Relaxed structures: P63/mmc LaSeF(0001) on P-3m1 ZrS2(0001)

6 cells of LaSeF(0001) on 8 of ZrS2(0001), with [01-10] along [11-20]; the film is strained by +1.0% and +1.0% in the plane and −0.7% along its normal. The learned potential PET-MAD placed the film on the substrate, for up to three pairs of terminations. DFT then relaxed up to 6 Å on each side of the interface, with the rest of the substrate held and the rest of the film rigid, and the same atoms of each slab alone.

The interface (30 F, 30 La, 64 S, 30 Se and 32 Zr atoms), relaxed in r2SCAN+rVV10:
186
Lattice="7.3558 0 0 0 12.7406 0 0 0 57.6" pbc="T T F"
S 1.838 1.054 6.728
S 5.516 1.054 6.728
S 3.677 4.239 6.728
S 7.355 4.239 6.728
S 1.838 7.425 6.728
S 5.516 7.425 6.728
S 3.677 10.61 6.728
S 7.355 10.61 6.728
Zr 1.835 3.173 8.166
Zr 5.513 3.173 8.166
Zr 3.674 6.358 8.166
Zr 7.352 6.358 8.166
Zr 1.835 9.543 8.166
Zr 5.513 9.543 8.166
Zr 3.674 12.728 8.166
Zr 7.352 12.728 8.166
S 0 2.119 9.6
S 3.678 2.119 9.6
S 1.839 5.305 9.6
S 5.517 5.305 9.6
S 0 8.49 9.6
S 3.678 8.49 9.6
S 1.839 11.675 9.6
S 5.517 11.675 9.6
S 1.839 1.062 12.522
S 5.517 1.062 12.522
S 0 4.247 12.522
S 3.678 4.247 12.522
S 1.839 7.432 12.522
S 5.517 7.432 12.522
S 0 10.617 12.522
S 3.678 10.617 12.522
Zr 0 0 13.963
Zr 3.678 0 13.963
Zr 1.839 3.185 13.963
Zr 5.517 3.185 13.963
Zr 0 6.37 13.963
Zr 3.678 6.37 13.963
Zr 1.839 9.555 13.963
Zr 5.517 9.555 13.963
S 0 2.123 15.403
S 3.678 2.123 15.403
S 1.839 5.309 15.403
S 5.517 5.309 15.403
S 0 8.494 15.403
S 3.678 8.494 15.403
S 1.839 11.679 15.403
S 5.517 11.679 15.403
S 1.839 1.062 18.378
S 5.517 1.062 18.378
S 0 4.247 18.378
S 3.678 4.247 18.378
S 1.839 7.432 18.378
S 5.517 7.432 18.378
S 0 10.617 18.378
S 3.678 10.617 18.378
Zr 0 0 19.819
Zr 3.678 0 19.819
Zr 1.839 3.185 19.819
Zr 5.517 3.185 19.819
Zr 0 6.37 19.819
Zr 3.678 6.37 19.819
Zr 1.839 9.555 19.819
Zr 5.517 9.555 19.819
S 0 2.123 21.26
S 3.678 2.123 21.26
S 1.839 5.309 21.26
S 5.517 5.309 21.26
S 0 8.494 21.26
S 3.678 8.494 21.26
S 1.839 11.679 21.26
S 5.517 11.679 21.26
S 0.018 4.261 24.117
S 3.657 4.266 24.124
S 1.834 1.043 24.19
S 5.517 1.008 24.171
S 1.843 7.487 24.211
S 5.52 7.47 24.2
S 0.008 10.59 24.276
S 3.664 10.597 24.277
Zr 5.511 3.184 25.504
Zr 0.011 0.019 25.648
Zr 1.834 3.204 25.592
Zr 0.015 6.361 25.585
Zr 3.67 6.364 25.598
Zr 3.661 0.024 25.655
Zr 5.513 9.543 25.69
Zr 1.84 9.564 25.753
S 3.678 2.186 27.016
S 5.545 5.268 26.978
S 7.332 2.177 27.054
S 1.839 5.31 27.058
S 3.681 8.433 27.134
S 1.837 11.722 27.145
S 5.523 11.727 27.107
S 7.333 8.45 27.165
F 5.117 1.354 29.357
F 4.992 9.883 29.41
F 4.704 5.643 29.574
La 5.47 3.509 30.255
La 5.454 7.753 30.257
La 5.53 11.991 30.31
Se 6.937 5.62 31.844
Se 6.935 1.406 31.913
Se 6.941 9.849 31.902
Se 3.276 3.468 31.978
Se 3.267 7.776 31.998
Se 3.268 11.999 31.968
La 0.836 3.499 33.945
La 0.839 7.749 33.947
F 2.036 1.374 33.979
La 4.498 1.38 33.984
F 5.762 3.514 33.973
F 2.035 5.62 33.955
La 4.493 5.625 33.972
F 5.765 7.736 33.967
F 2.034 9.878 33.981
La 4.496 9.869 33.985
La 0.84 11.996 33.953
F 5.764 11.993 33.956
Se 6.958 1.378 36.013
Se 3.28 3.501 36.013
Se 6.958 5.625 36.013
Se 3.28 7.748 36.013
Se 6.958 9.871 36.013
Se 3.28 11.995 36.013
La 2.054 1.378 38.046
F 4.506 1.378 38.046
F 0.829 3.501 38.046
La 5.732 3.501 38.046
La 2.054 5.625 38.046
F 4.506 5.625 38.046
F 0.829 7.748 38.046
La 5.732 7.748 38.046
La 2.054 9.871 38.046
F 4.506 9.871 38.046
F 0.829 11.995 38.046
La 5.732 11.995 38.046
Se 6.958 1.378 40.079
Se 3.28 3.501 40.079
Se 6.958 5.625 40.079
Se 3.28 7.748 40.079
Se 6.958 9.871 40.079
Se 3.28 11.995 40.079
F 2.054 1.378 42.112
La 4.506 1.378 42.112
La 0.829 3.501 42.112
F 5.732 3.501 42.112
F 2.054 5.625 42.112
La 4.506 5.625 42.112
La 0.829 7.748 42.112
F 5.732 7.748 42.112
F 2.054 9.871 42.112
La 4.506 9.871 42.112
La 0.829 11.995 42.112
F 5.732 11.995 42.112
Se 6.958 1.378 44.145
Se 3.28 3.501 44.145
Se 6.958 5.625 44.145
Se 3.28 7.748 44.145
Se 6.958 9.871 44.145
Se 3.28 11.995 44.145
La 2.045 1.379 46.204
F 4.473 1.38 46.159
F 0.855 3.501 46.203
La 5.743 3.502 46.174
La 2.045 5.625 46.204
F 4.473 5.627 46.159
F 0.855 7.748 46.203
La 5.743 7.749 46.174
La 2.045 9.872 46.204
F 4.473 9.874 46.159
F 0.855 11.995 46.203
La 5.743 11.996 46.174
Se 6.947 1.376 48.178
Se 6.947 5.623 48.178
Se 6.947 9.87 48.178
Se 3.334 3.505 48.252
Se 3.334 7.752 48.252
Se 3.334 11.998 48.252
La 4.763 1.379 49.84
La 4.763 5.626 49.84
La 4.763 9.872 49.84
F 5.085 3.502 50.925
F 5.085 7.748 50.925
F 5.085 11.995 50.925

The strained slab of P63/mmc LaSeF(0001) alone (30 F, 30 La and 30 Se atoms), relaxed in r2SCAN+rVV10:
90
Lattice="7.3558 0 0 0 12.7406 0 0 0 35.84" pbc="T T F"
F 5.238 1.375 7.045
F 5.241 5.623 7.045
F 5.239 9.869 7.045
La 5.524 3.498 8.159
La 5.524 7.745 8.159
La 5.523 11.992 8.159
Se 6.941 1.375 9.745
Se 6.941 5.622 9.745
Se 6.941 9.869 9.745
Se 3.309 3.498 9.811
Se 3.309 7.744 9.811
Se 3.309 11.991 9.811
F 2.051 1.375 11.804
La 4.515 1.375 11.837
La 0.863 3.498 11.821
F 5.788 3.498 11.818
F 2.051 5.622 11.804
La 4.515 5.622 11.837
La 0.864 7.745 11.821
F 5.788 7.745 11.818
F 2.051 9.868 11.805
La 4.515 9.869 11.837
La 0.864 11.992 11.821
F 5.788 11.992 11.818
Se 6.983 1.377 13.857
Se 3.305 3.5 13.857
Se 6.983 5.623 13.857
Se 3.305 7.747 13.857
Se 6.983 9.87 13.857
Se 3.305 11.994 13.857
La 2.079 1.377 15.89
F 4.531 1.377 15.89
F 0.854 3.5 15.89
La 5.757 3.5 15.89
La 2.079 5.623 15.89
F 4.531 5.623 15.89
F 0.854 7.747 15.89
La 5.757 7.747 15.89
La 2.079 9.87 15.89
F 4.531 9.87 15.89
F 0.854 11.994 15.89
La 5.757 11.994 15.89
Se 6.983 1.377 17.923
Se 3.305 3.5 17.923
Se 6.983 5.623 17.923
Se 3.305 7.747 17.923
Se 6.983 9.87 17.923
Se 3.305 11.994 17.923
F 2.079 1.377 19.956
La 4.531 1.377 19.956
La 0.854 3.5 19.956
F 5.757 3.5 19.956
F 2.079 5.623 19.956
La 4.531 5.623 19.956
La 0.854 7.747 19.956
F 5.757 7.747 19.956
F 2.079 9.87 19.956
La 4.531 9.87 19.956
La 0.854 11.994 19.956
F 5.757 11.994 19.956
Se 6.983 1.377 21.989
Se 3.305 3.5 21.989
Se 6.983 5.623 21.989
Se 3.305 7.747 21.989
Se 6.983 9.87 21.989
Se 3.305 11.994 21.989
La 2.07 1.377 24.048
F 4.498 1.379 24.003
F 0.88 3.5 24.046
La 5.768 3.501 24.018
La 2.07 5.624 24.048
F 4.498 5.626 24.003
F 0.88 7.747 24.046
La 5.768 7.748 24.018
La 2.07 9.871 24.048
F 4.498 9.873 24.003
F 0.88 11.994 24.046
La 5.768 11.995 24.018
Se 6.972 1.375 26.021
Se 6.972 5.622 26.021
Se 6.972 9.869 26.021
Se 3.359 3.503 26.096
Se 3.359 7.75 26.096
Se 3.359 11.997 26.096
La 4.788 1.377 27.684
La 4.788 5.624 27.684
La 4.788 9.871 27.684
F 5.11 3.5 28.768
F 5.11 7.747 28.768
F 5.11 11.994 28.768

The interface (30 F, 30 La, 64 S, 30 Se and 32 Zr atoms), relaxed in r2SCAN+rVV10:
186
Lattice="7.3558 0 0 0 12.7406 0 0 0 57.6" pbc="T T F"
S 1.838 1.054 7.263
S 5.516 1.054 7.263
S 3.677 4.239 7.263
S 7.355 4.239 7.263
S 1.838 7.425 7.263
S 5.516 7.425 7.263
S 3.677 10.61 7.263
S 7.355 10.61 7.263
Zr 1.835 3.173 8.702
Zr 5.513 3.173 8.702
Zr 3.674 6.358 8.702
Zr 7.352 6.358 8.702
Zr 1.835 9.543 8.702
Zr 5.513 9.543 8.702
Zr 3.674 12.728 8.702
Zr 7.352 12.728 8.702
S 0 2.119 10.135
S 3.678 2.119 10.135
S 1.839 5.305 10.135
S 5.517 5.305 10.135
S 0 8.49 10.135
S 3.678 8.49 10.135
S 1.839 11.675 10.135
S 5.517 11.675 10.135
S 1.839 1.062 13.057
S 5.517 1.062 13.057
S 0 4.247 13.057
S 3.678 4.247 13.057
S 1.839 7.432 13.057
S 5.517 7.432 13.057
S 0 10.617 13.057
S 3.678 10.617 13.057
Zr 0 0 14.498
Zr 3.678 0 14.498
Zr 1.839 3.185 14.498
Zr 5.517 3.185 14.498
Zr 0 6.37 14.498
Zr 3.678 6.37 14.498
Zr 1.839 9.555 14.498
Zr 5.517 9.555 14.498
S 0 2.123 15.939
S 3.678 2.123 15.939
S 1.839 5.309 15.939
S 5.517 5.309 15.939
S 0 8.494 15.939
S 3.678 8.494 15.939
S 1.839 11.679 15.939
S 5.517 11.679 15.939
S 1.839 1.062 18.914
S 5.517 1.062 18.914
S 0 4.247 18.914
S 3.678 4.247 18.914
S 1.839 7.432 18.914
S 5.517 7.432 18.914
S 0 10.617 18.914
S 3.678 10.617 18.914
Zr 0 0 20.354
Zr 3.678 0 20.354
Zr 1.839 3.185 20.354
Zr 5.517 3.185 20.354
Zr 0 6.37 20.354
Zr 3.678 6.37 20.354
Zr 1.839 9.555 20.354
Zr 5.517 9.555 20.354
S 0 2.123 21.795
S 3.678 2.123 21.795
S 1.839 5.309 21.795
S 5.517 5.309 21.795
S 0 8.494 21.795
S 3.678 8.494 21.795
S 1.839 11.679 21.795
S 5.517 11.679 21.795
S 1.813 1.043 24.7
S 5.533 1.042 24.699
S 3.672 4.287 24.703
S 7.353 4.271 24.697
S 3.671 10.592 24.747
S 1.825 7.436 24.768
S 5.521 7.436 24.767
S 7.352 10.591 24.761
Zr 3.673 0.007 26.133
Zr 1.836 3.181 26.114
Zr 5.509 3.182 26.109
Zr 3.672 6.374 26.192
Zr 7.351 6.357 26.205
Zr 1.838 9.556 26.215
Zr 5.505 9.556 26.209
Zr 7.352 12.734 26.172
S 3.673 2.13 27.508
S 7.35 2.141 27.594
S 1.831 5.275 27.616
S 5.516 5.271 27.612
S 3.672 8.492 27.633
S 1.843 11.704 27.622
S 5.504 11.704 27.618
S 7.347 8.491 27.679
Se 3.736 2.058 30.591
Se 3.729 6.315 30.556
Se 3.726 10.553 30.556
F 6.617 2.08 31.826
F 6.613 6.294 31.811
F 6.612 10.573 31.81
La 4.957 4.195 32.171
La 4.949 8.432 32.154
La 4.952 12.665 32.17
F 2.474 4.187 32.393
F 2.477 8.433 32.403
F 2.472 12.678 32.4
La 1.494 2.064 32.525
La 1.498 6.31 32.497
La 1.496 10.556 32.495
Se 0.076 4.191 34.347
Se 0.07 8.434 34.335
Se 0.072 12.678 34.344
Se 3.911 2.064 34.398
Se 3.909 6.309 34.391
Se 3.908 10.556 34.391
F 1.386 2.063 36.411
La 6.29 2.063 36.411
La 2.612 4.187 36.411
F 5.064 4.187 36.411
F 1.386 6.31 36.411
La 6.29 6.31 36.411
La 2.612 8.434 36.411
F 5.064 8.434 36.411
F 1.386 10.557 36.411
La 6.29 10.557 36.411
La 2.612 12.681 36.411
F 5.064 12.681 36.411
Se 3.838 2.063 38.444
Se 0.16 4.187 38.444
Se 3.838 6.31 38.444
Se 0.16 8.434 38.444
Se 3.838 10.557 38.444
Se 0.16 12.681 38.444
La 1.386 2.063 40.477
F 6.29 2.063 40.477
F 2.612 4.187 40.477
La 5.064 4.187 40.477
La 1.386 6.31 40.477
F 6.29 6.31 40.477
F 2.612 8.434 40.477
La 5.064 8.434 40.477
La 1.386 10.557 40.477
F 6.29 10.557 40.477
F 2.612 12.681 40.477
La 5.064 12.681 40.477
Se 3.838 2.063 42.51
Se 0.16 4.187 42.51
Se 3.838 6.31 42.51
Se 0.16 8.434 42.51
Se 3.838 10.557 42.51
Se 0.16 12.681 42.51
F 1.386 2.063 44.543
La 6.29 2.063 44.543
La 2.612 4.187 44.543
F 5.064 4.187 44.543
F 1.386 6.31 44.543
La 6.29 6.31 44.543
La 2.612 8.434 44.543
F 5.064 8.434 44.543
F 1.386 10.557 44.543
La 6.29 10.557 44.543
La 2.612 12.681 44.543
F 5.064 12.681 44.543
Se 3.76 2.063 46.6
Se 0.234 4.186 46.554
Se 3.76 6.31 46.6
Se 0.234 8.432 46.554
Se 3.76 10.557 46.6
Se 0.234 12.679 46.554
La 5.188 4.183 48.424
La 5.188 8.43 48.424
La 5.188 12.677 48.424
F 6.17 2.059 48.541
F 6.17 6.305 48.541
F 6.17 10.552 48.541
La 1.272 2.055 48.855
La 1.272 6.302 48.855
La 1.272 10.549 48.855
F 2.942 4.187 49.15
F 2.942 8.434 49.15
F 2.942 12.681 49.15
Se 0.028 4.18 50.425
Se 0.028 8.427 50.425
Se 0.028 12.674 50.425

The strained slab of P63/mmc LaSeF(0001) alone (30 F, 30 La and 30 Se atoms), relaxed in r2SCAN+rVV10:
90
Lattice="7.3558 0 0 0 12.7406 0 0 0 33.6" pbc="T T F"
Se 3.727 2.072 6.857
Se 3.726 6.318 6.856
Se 3.726 10.565 6.856
F 6.612 2.044 8.138
F 6.612 6.294 8.137
F 6.612 10.544 8.139
La 4.931 4.198 8.479
La 4.931 8.444 8.479
La 4.932 12.691 8.479
F 2.467 4.191 8.724
F 2.467 8.438 8.725
F 2.468 12.685 8.725
La 1.491 2.067 8.828
La 1.491 6.313 8.829
La 1.491 10.561 8.829
Se 3.904 2.067 10.716
Se 0.065 4.187 10.667
Se 3.904 6.314 10.716
Se 0.065 8.434 10.666
Se 3.904 10.56 10.716
Se 0.066 12.681 10.668
F 1.38 2.066 12.737
La 6.284 2.066 12.737
La 2.606 4.189 12.737
F 5.058 4.189 12.737
F 1.38 6.313 12.737
La 6.284 6.313 12.737
La 2.606 8.436 12.737
F 5.058 8.436 12.737
F 1.38 10.56 12.737
La 6.284 10.56 12.737
La 2.606 12.683 12.737
F 5.058 12.683 12.737
Se 3.832 2.066 14.77
Se 0.154 4.189 14.77
Se 3.832 6.313 14.77
Se 0.154 8.436 14.77
Se 3.832 10.56 14.77
Se 0.154 12.683 14.77
La 1.38 2.066 16.803
F 6.284 2.066 16.803
F 2.606 4.189 16.803
La 5.058 4.189 16.803
La 1.38 6.313 16.803
F 6.284 6.313 16.803
F 2.606 8.436 16.803
La 5.058 8.436 16.803
La 1.38 10.56 16.803
F 6.284 10.56 16.803
F 2.606 12.683 16.803
La 5.058 12.683 16.803
Se 3.832 2.066 18.836
Se 0.154 4.189 18.836
Se 3.832 6.313 18.836
Se 0.154 8.436 18.836
Se 3.832 10.56 18.836
Se 0.154 12.683 18.836
F 1.38 2.066 20.869
La 6.284 2.066 20.869
La 2.606 4.189 20.869
F 5.058 4.189 20.869
F 1.38 6.313 20.869
La 6.284 6.313 20.869
La 2.606 8.436 20.869
F 5.058 8.436 20.869
F 1.38 10.56 20.869
La 6.284 10.56 20.869
La 2.606 12.683 20.869
F 5.058 12.683 20.869
Se 3.754 2.066 22.926
Se 0.229 4.188 22.88
Se 3.754 6.313 22.926
Se 0.229 8.435 22.88
Se 3.754 10.559 22.926
Se 0.229 12.682 22.88
La 5.183 4.185 24.75
La 5.183 8.432 24.75
La 5.183 12.679 24.75
F 6.164 2.061 24.867
F 6.164 6.308 24.867
F 6.164 10.555 24.867
La 1.266 2.057 25.181
La 1.266 6.304 25.181
La 1.266 10.551 25.181
F 2.936 4.189 25.476
F 2.936 8.436 25.476
F 2.936 12.683 25.476
Se 0.022 4.183 26.751
Se 0.022 8.429 26.751
Se 0.022 12.676 26.751
